Relaxed point defects in MgSnP2 (I-42d)

Each is one defect in a periodic cell, named by the atoms that it adds and removes. Nearby atoms may have rearranged, and its site needn't be the most stable one. Unless it was free, the lattice is the bulk crystal's, which may come from another functional.

Li in place of one Mg atom (LiMg11P24Sn12, charge +1), relaxed in r2SCAN:
48
Lattice="2.9503 -8.851 -5.7478 2.9503 8.851 -5.7478 8.851 -2.9503 5.7478" pbc="T T T"
Sn 8.93 -0.146 -8.666
Mg 5.903 -2.986 -8.599
Mg 5.631 3.088 -8.549
P 4.438 -4.49 -7.168
P 7.376 -1.48 -7.181
P 4.41 1.413 -7.196
Sn 5.95 -6.023 -5.881
Sn 5.932 0.007 -5.756
Sn 11.676 0.005 -5.819
Mg 8.8 -2.992 -5.718
Li 14.293 -3.045 -5.736
Mg 3.012 2.936 -5.707
P 4.642 -8.066 -4.929
P 7.267 -4.514 -4.33
P 10.321 -1.487 -4.307
P 4.422 -1.441 -4.322
P 7.407 1.498 -4.346
P 4.505 4.475 -4.324
P 13.21 -4.505 -4.242
Sn 11.478 2.807 -3.076
Mg 8.82 -5.923 -2.901
Sn 5.874 -2.951 -2.935
Sn 11.775 -2.992 -2.892
Mg 8.839 -0.011 -2.885
Sn 6.004 3.022 -2.921
Mg 3.004 0.096 -2.841
Mg 8.968 5.893 -2.646
P 7.266 -7.355 -1.501
P 10.282 -4.42 -1.455
P 4.305 -4.303 -1.498
P 7.36 -1.52 -1.477
P 4.586 1.534 -1.538
P 10.319 1.494 -1.356
P 7.403 4.414 -1.372
P 10.361 -10.214 -1.325
P 1.759 -0.812 -0.783
Mg 11.825 -5.867 -0.054
Mg 5.794 -5.837 -0.092
Sn 8.869 -2.924 -0.034
Mg 5.9 -0.036 -0.024
Sn 3.049 -2.8 0.142
Sn 8.785 2.937 0.092
P 10.216 -7.311 1.346
P 7.314 -4.333 1.406
P 10.29 -1.465 1.447
P 7.348 1.417 1.447
P 4.646 -1.562 1.58
Sn 8.826 0.002 2.891

Li in place of one Mg atom (LiMg11P24Sn12, charge +3), loosely relaxed in r2SCAN:
48
Lattice="2.9503 -8.851 -5.7478 2.9503 8.851 -5.7478 8.851 -2.9503 5.7478" pbc="T T T"
Mg 5.886 -2.971 -8.635
Sn 8.956 -0.218 -8.506
Mg 5.505 3.254 -8.393
P 4.351 -4.459 -7.234
P 4.413 1.395 -7.209
P 7.338 -1.532 -7.138
Sn 5.89 -5.878 -5.942
Sn 5.927 0.017 -5.753
Sn 11.695 -0.045 -5.798
Mg 3.008 2.938 -5.761
Mg 8.787 -3.03 -5.666
Sn 6.11 5.979 -5.458
P 4.848 -8.109 -4.94
P 4.396 -1.427 -4.359
P 7.192 -4.531 -4.292
P 13.216 -4.496 -4.288
P 10.313 -1.501 -4.305
P 7.409 1.492 -4.349
P 4.493 4.45 -4.309
Sn 11.38 2.742 -3.234
Mg 2.971 0.173 -3.027
Mg 8.794 -5.941 -2.908
Sn 11.782 -2.992 -2.918
Sn 5.839 -2.895 -2.937
Mg 8.844 -0.016 -2.881
Sn 5.988 2.966 -2.913
Mg 8.996 5.816 -2.553
P 10.255 -4.409 -1.511
P 4.314 -4.254 -1.469
P 7.33 -1.487 -1.492
P 4.521 1.504 -1.493
P 7.293 -7.373 -1.447
P 10.345 1.52 -1.394
P 10.444 -10.252 -1.259
P 7.357 4.37 -1.34
P 2.124 -0.686 -0.691
Mg 5.78 -5.835 -0.099
Mg 11.775 -5.823 -0.085
Sn 8.842 -2.922 -0.098
Li 11.465 5.704 -0.058
Mg 5.889 -0.053 0.008
Sn 8.788 2.91 0.077
P 10.209 -7.306 1.309
P 7.285 -4.301 1.372
P 10.238 -1.421 1.366
P 7.321 1.429 1.434
P 4.718 -1.549 1.702
Sn 8.771 -0.024 2.845

Li in place of one Mg atom (LiMg11P24Sn12, charge +2, atomic moments summing to 0.5 μB), loosely relaxed in r2SCAN:
48
Lattice="2.9503 -8.851 -5.7478 2.9503 8.851 -5.7478 8.851 -2.9503 5.7478" pbc="T T T"
Mg 5.892 -2.975 -8.62
Sn 8.959 -0.181 -8.567
Mg 5.547 3.198 -8.438
P 4.392 -4.466 -7.206
P 7.356 -1.505 -7.159
P 4.409 1.394 -7.206
Sn 5.931 -5.93 -5.924
Sn 5.925 0.007 -5.752
Sn 11.691 -0.04 -5.825
Mg 8.792 -3.011 -5.697
Li 14.378 -3.027 -5.71
Mg 3.007 2.925 -5.74
P 4.792 -8.074 -4.91
P 7.235 -4.516 -4.308
P 13.219 -4.503 -4.285
P 10.319 -1.499 -4.312
P 4.402 -1.437 -4.336
P 7.405 1.49 -4.348
P 4.486 4.45 -4.313
Sn 11.393 2.725 -3.211
Mg 8.809 -5.935 -2.908
Sn 11.782 -3 -2.918
Sn 5.856 -2.921 -2.935
Mg 8.835 -0.025 -2.887
Mg 2.98 0.142 -2.936
Sn 5.996 2.991 -2.918
Mg 8.991 5.845 -2.599
P 7.286 -7.359 -1.463
P 10.273 -4.419 -1.49
P 4.303 -4.262 -1.474
P 7.339 -1.502 -1.481
P 4.547 1.523 -1.522
P 10.331 1.5 -1.384
P 7.377 4.392 -1.365
P 10.406 -10.245 -1.307
P 1.953 -0.725 -0.685
Mg 5.774 -5.836 -0.099
Mg 11.8 -5.845 -0.072
Sn 8.858 -2.926 -0.077
Mg 5.886 -0.039 -0.008
Sn 8.784 2.924 0.072
Sn 3.102 -2.845 0.25
P 10.212 -7.325 1.313
P 7.298 -4.323 1.379
P 10.257 -1.446 1.402
P 7.339 1.424 1.435
P 4.689 -1.557 1.65
Sn 8.798 -0.008 2.866

Li in place of one Mg atom (LiMg23P48Sn24, charge -1), relaxed in r2SCAN:
96
Lattice="-8.851 -8.851 -5.7478 8.851 -8.851 -5.7478 5.9007 -5.9007 11.4956" pbc="T T T"
P 1.457 -16.263 -10.105
Mg 0.013 -14.777 -8.653
P 1.485 -19.153 -7.194
P -4.427 -13.256 -7.174
P 1.47 -13.259 -7.197
Mg 2.953 -14.754 -5.758
Sn -5.92 -11.77 -5.773
Sn 0 -11.804 -5.758
Li 8.836 -8.853 -5.75
Mg 2.95 -20.646 -5.748
Sn 5.93 -11.779 -5.729
Mg -2.962 -8.853 -5.748
P 7.391 -10.293 -4.357
P 4.453 -19.175 -4.31
P 1.452 -16.229 -4.317
P -1.454 -13.275 -4.312
P 4.443 -13.273 -4.322
P -4.446 -10.334 -4.307
P 1.455 -10.33 -4.315
P -1.459 -7.375 -4.314
P 4.447 -7.37 -4.307
Mg 2.95 -17.704 -2.875
Sn -0.004 -14.757 -2.875
Sn 5.896 -14.741 -2.877
Mg -2.954 -11.801 -2.873
Mg 2.955 -11.802 -2.87
Mg 8.84 -11.774 -2.905
Sn -0.001 -8.851 -2.877
Sn 5.928 -8.874 -2.912
Sn -5.925 -8.826 -2.914
Mg -2.954 -5.894 -2.871
Mg 2.954 -5.898 -2.875
P 4.464 -22.14 -1.394
P -1.481 -16.202 -1.43
P 4.429 -16.205 -1.434
P 1.467 -13.296 -1.438
P 7.386 -13.292 -1.445
P -1.474 -10.302 -1.435
P 4.431 -10.294 -1.444
P -4.43 -7.406 -1.449
P 1.471 -7.396 -1.438
P 7.369 -7.4 -1.445
P -1.478 -4.403 -1.441
Mg 5.906 -17.712 -0.001
Sn 2.945 -14.752 0.001
Sn -2.953 -14.747 0.021
Sn 8.856 -14.748 0
Mg -0.007 -11.802 0.01
Mg 5.9 -11.8 -0.009
Sn 2.95 -8.854 -0.005
Sn 8.851 -8.853 -0.019
Sn -2.957 -8.845 0
Mg -0.003 -5.891 0.001
Mg 5.903 -5.907 -0.005
P 4.396 -19.178 1.433
P 1.493 -16.217 1.446
P 7.399 -16.226 1.436
P -1.497 -13.27 1.449
P 4.403 -13.274 1.436
P 10.314 -13.283 1.443
P 1.495 -10.321 1.44
P 7.398 -10.325 1.432
P -1.496 -7.374 1.44
P 4.4 -7.378 1.436
P 1.504 -4.419 1.43
Sn 2.944 -17.714 2.872
Sn 8.862 -17.704 2.872
Mg -0.026 -14.766 2.907
Mg 5.901 -14.752 2.874
Mg 11.828 -14.738 2.905
Sn -2.979 -11.824 2.903
Sn 2.942 -11.803 2.879
Sn 8.864 -11.792 2.874
Mg -0.003 -8.851 2.883
Mg 5.9 -8.851 2.874
Sn 2.948 -5.89 2.868
P 10.326 -16.255 4.311
P 4.418 -16.249 4.307
P 7.38 -13.251 4.306
P 1.47 -13.246 4.314
P -1.473 -10.355 4.306
P 4.425 -10.35 4.312
P 10.327 -10.34 4.323
P 1.483 -7.351 4.31
P 4.426 -4.45 4.315
Mg 8.86 -14.749 5.747
Sn 11.823 -11.829 5.725
Sn -0.028 -11.82 5.776
Sn 5.906 -11.799 5.753
Mg 2.956 -8.846 5.754
Mg 8.847 -8.849 5.758
P 1.456 -10.325 7.174
P 7.345 -10.322 7.194
P 4.449 -7.378 7.193
Sn 5.922 -8.823 8.658
P 7.338 -7.361 10.102

Li in place of one Mg atom (LiMg23P48Sn24, atomic moments summing to 0.5 μB), relaxed in r2SCAN:
96
Lattice="-8.851 -8.851 -5.7478 8.851 -8.851 -5.7478 5.9007 -5.9007 11.4956" pbc="T T T"
P 1.484 -16.241 -10.109
Mg -0.002 -14.776 -8.648
P 1.479 -19.156 -7.194
P -4.41 -13.267 -7.182
P 1.475 -13.264 -7.199
Sn 0.003 -17.702 -5.759
Mg 2.945 -14.76 -5.754
Sn -5.896 -11.798 -5.769
Sn -0.001 -11.811 -5.751
Sn 5.907 -11.806 -5.729
Mg -2.949 -8.856 -5.745
Mg 2.953 -8.852 -5.74
Li 8.852 -8.852 -5.732
P 7.37 -10.296 -4.363
P 4.445 -19.175 -4.304
P 1.449 -16.229 -4.309
P -1.452 -13.282 -4.307
P 4.435 -13.285 -4.308
P -4.442 -10.338 -4.311
P 1.452 -10.334 -4.31
P -1.453 -7.379 -4.308
P 4.443 -7.368 -4.307
Mg 2.949 -17.699 -2.868
Sn 0 -14.754 -2.866
Sn 5.897 -14.749 -2.871
Mg -2.948 -11.804 -2.87
Mg 2.948 -11.804 -2.867
Mg 8.85 -11.782 -2.91
Sn 0 -8.854 -2.871
Sn 5.914 -8.863 -2.901
Sn -5.913 -8.846 -2.909
Mg -2.951 -5.9 -2.872
Mg 2.953 -5.901 -2.865
P 4.445 -22.115 -1.38
P -1.475 -16.205 -1.428
P 4.426 -16.2 -1.428
P 1.471 -13.299 -1.426
P 7.385 -13.288 -1.445
P -1.474 -10.308 -1.43
P 4.431 -10.306 -1.441
P -4.433 -7.401 -1.447
P 1.474 -7.401 -1.434
P 7.371 -7.402 -1.444
P -1.48 -4.407 -1.433
Mg 5.902 -17.703 0.003
Sn 2.944 -14.752 0.014
Sn 8.862 -14.748 0.002
Mg -5.896 -11.801 -0.001
Mg -0.001 -11.801 0.015
Mg 5.904 -11.8 -0.001
Sn -2.958 -8.853 -0.002
Sn 2.956 -8.851 -0.003
Mg 0 -5.898 0.002
Mg 5.906 -5.911 0.004
P 4.402 -19.176 1.434
P 7.402 -16.221 1.436
P 4.407 -13.275 1.44
P 1.505 -10.324 1.441
P 7.402 -10.323 1.434
P -1.502 -7.373 1.436
P 4.407 -7.383 1.44
P 1.506 -4.424 1.432
P 1.484 -16.222 1.455
P -1.502 -13.273 1.451
P 10.32 -13.274 1.455
Sn 2.947 -17.708 2.874
Sn 8.856 -17.704 2.871
Mg -0.022 -14.755 2.912
Mg 5.903 -14.751 2.88
Mg 11.824 -14.759 2.911
Sn -2.963 -11.81 2.904
Sn 2.955 -11.799 2.882
Sn 8.851 -11.796 2.881
Mg 5.906 -8.853 2.879
Mg -0.001 -8.849 2.872
Sn 2.958 -5.897 2.872
P 4.426 -16.256 4.309
P 10.323 -16.257 4.321
P 1.483 -13.252 4.316
P 7.378 -13.253 4.318
P -1.47 -10.34 4.309
P 4.432 -10.347 4.316
P 10.314 -10.333 4.313
P 1.482 -7.35 4.31
P 4.43 -4.449 4.316
Sn 11.794 -11.799 5.74
Sn -0.002 -11.8 5.753
Sn 5.904 -11.798 5.76
Mg 8.842 -8.851 5.766
Mg 2.96 -8.848 5.752
Sn 5.901 -5.903 5.763
P 1.461 -10.32 7.183
P 7.351 -10.326 7.203
P 4.453 -7.38 7.201
Sn 5.916 -8.838 8.662
P 7.352 -7.376 10.117
